Relaxed surfaces of Al2NiPt (Fm-3m)

Miller indices refer to the conventional cell with roughly a = 5.9 Å. A slab's termination, or an adsorbate's site, needn't be the most stable one. Unless it was free, the lattice is the bulk crystal's, which may come from another functional.

A (110) slab (14 Al, 7 Ni and 7 Pt atoms), relaxed in r2SCAN:
28
Lattice="4.2065 0 0 0 5.9489 0 0 0 26.8395" pbc="T T F"
Al 2.103 1.471 7.039
Al 2.103 4.478 7.039
Pt 0 2.974 7.188
Ni 0 0 7.277
Al 0 1.497 9.191
Al 0 4.452 9.191
Pt 2.103 0 9.251
Ni 2.103 2.974 9.271
Ni 0 0 11.281
Al 2.103 1.487 11.329
Pt 0 2.974 11.289
Al 2.103 4.462 11.329
Pt 2.103 0 13.42
Al 0 1.493 13.42
Ni 2.103 2.974 13.42
Al 0 4.456 13.42
Al 2.103 1.487 15.511
Al 2.103 4.462 15.511
Ni 0 0 15.558
Pt 0 2.974 15.551
Pt 2.103 0 17.588
Al 0 1.497 17.649
Ni 2.103 2.974 17.568
Al 0 4.452 17.649
Ni 0 0 19.562
Pt 0 2.974 19.651
Al 2.103 1.471 19.8
Al 2.103 4.478 19.8

A (331) slab (32 Al, 16 Ni and 16 Pt atoms), relaxed in r2SCAN:
64
Lattice="8.413 0 0 2.1033 9.1679 0 0 0 25.1382" pbc="T T F"
Ni 2.211 8.93 7.503
Al 4.274 7.637 7.574
Al 8.543 7.638 7.555
Pt 6.404 6.235 7.933
Al 4.304 4.774 8.047
Pt 2.201 6.194 7.975
Al 8.507 4.782 8.051
Al 8.517 1.982 8.598
Ni 6.404 3.458 8.614
Al 4.294 1.996 8.713
Ni 2.201 3.471 8.662
Pt 6.407 0.585 9.047
Pt 2.204 0.583 9.103
Al 6.402 8.271 9.354
Al 2.195 8.18 9.615
Ni 8.479 6.715 9.925
Ni 4.323 6.746 9.972
Al 6.388 5.3 10.21
Al 2.181 5.324 10.262
Pt 8.499 3.827 10.538
Pt 4.284 3.867 10.568
Al 6.383 2.409 10.822
Al 2.17 2.391 10.896
Ni 4.295 0.959 11.066
Ni 8.483 0.968 11.276
Al 8.463 8.717 11.423
Al 4.28 8.731 11.507
Pt 6.388 7.281 11.818
Pt 2.15 7.282 11.965
Al 8.439 5.778 12.227
Al 4.246 5.825 12.258
Ni 2.1 4.349 12.582
Ni 6.313 4.336 12.556
Al 4.167 2.861 12.88
Al 8.387 2.907 12.911
Pt 6.263 1.403 13.173
Pt 2.025 1.404 13.32
Al 6.236 9.122 13.632
Al 10.467 9.136 13.715
Ni 8.343 7.717 13.862
Ni 4.118 7.726 14.072
Al 6.243 6.294 14.242
Al 2.03 6.277 14.316
Pt 4.129 4.819 14.57
Pt 8.327 4.858 14.6
Al 2.025 3.385 14.928
Al 6.232 3.361 14.876
Ni 4.09 1.939 15.166
Ni 8.347 1.97 15.213
Al 6.218 0.505 15.524
Al 2.011 0.414 15.784
Pt 6.209 8.102 16.035
Pt 2.006 8.1 16.092
Al 4.119 6.69 16.425
Ni 2.009 5.228 16.524
Ni 6.212 5.214 16.476
Al 8.309 6.703 16.54
Al 4.109 3.911 17.091
Al 8.32 3.904 17.087
Pt 2.009 2.45 17.206
Pt 6.212 2.491 17.163
Al 4.139 1.048 17.564
Al 8.283 1.048 17.584
Ni 8.306 8.924 17.635

A (111) slab (20 Al, 10 Ni and 10 Pt atoms), relaxed in r2SCAN:
40
Lattice="4.2065 0 0 0 7.2859 0 0 0 31.393" pbc="T T F"
Ni 0 0.011 7.539
Al 2.103 6.079 7.936
Al 0 2.423 8.003
Pt 2.103 1.226 8.84
Pt 0 4.857 8.801
Al 2.103 3.657 9.586
Al 0 7.279 9.8
Ni 0 2.466 10.501
Ni 2.103 6.035 10.575
Al 2.103 1.205 11.386
Al 0 4.838 11.373
Pt 2.103 3.625 12.217
Pt 0 7.253 12.303
Al 0 2.424 13.102
Al 2.103 6.042 13.122
Ni 2.103 1.211 13.99
Ni 0 4.847 14.046
Al 0 0.004 14.842
Al 2.103 3.632 14.814
Pt 0 2.429 15.696
Pt 2.103 6.072 15.696
Al 2.103 1.225 16.579
Al 0 4.854 16.551
Ni 0 0.01 17.347
Ni 2.103 3.647 17.403
Al 0 2.433 18.291
Al 2.103 6.101 18.271
Pt 0 4.891 19.09
Pt 2.103 1.232 19.176
Al 0 0.019 20.02
Al 2.103 3.653 20.007
Ni 2.103 6.108 20.818
Ni 0 2.391 20.891
Al 0 4.864 21.593
Al 2.103 1.2 21.807
Pt 0 0.001 22.592
Pt 2.103 3.631 22.553
Al 0 2.434 23.39
Al 2.103 6.065 23.457
Ni 0 4.846 23.854

A (211) slab (18 Al, 9 Ni and 9 Pt atoms), relaxed in r2SCAN:
36
Lattice="4.2065 0 0 0 10.3038 0 0 0 23.9345" pbc="T T F"
Al 2.103 0.949 7.148
Al 2.103 6.089 7.198
Pt 2.103 8.715 7.284
Ni 2.103 3.523 7.383
Al 0 2.577 8.089
Al 0 7.774 8.162
Pt 0 5.165 8.28
Ni 0 0.09 8.37
Pt 2.103 1.74 9.596
Al 2.103 4.31 9.584
Ni 2.103 6.843 9.598
Al 2.103 9.472 9.576
Al 0 5.977 10.709
Pt 0 8.55 10.703
Al 0 0.853 10.767
Ni 0 3.374 10.754
Al 2.103 7.727 11.945
Ni 2.103 0 11.967
Al 2.103 2.577 11.99
Pt 2.103 5.152 11.967
Pt 0 1.754 13.231
Al 0 4.327 13.225
Ni 0 6.929 13.181
Al 0 9.451 13.167
Ni 2.103 3.461 14.337
Pt 2.103 8.564 14.338
Al 2.103 0.832 14.359
Al 2.103 5.993 14.351
Ni 0 10.214 15.564
Pt 0 5.139 15.655
Al 0 2.53 15.772
Al 0 7.727 15.845
Ni 2.103 6.781 16.551
Pt 2.103 1.588 16.65
Al 2.103 4.214 16.736
Al 2.103 9.355 16.786
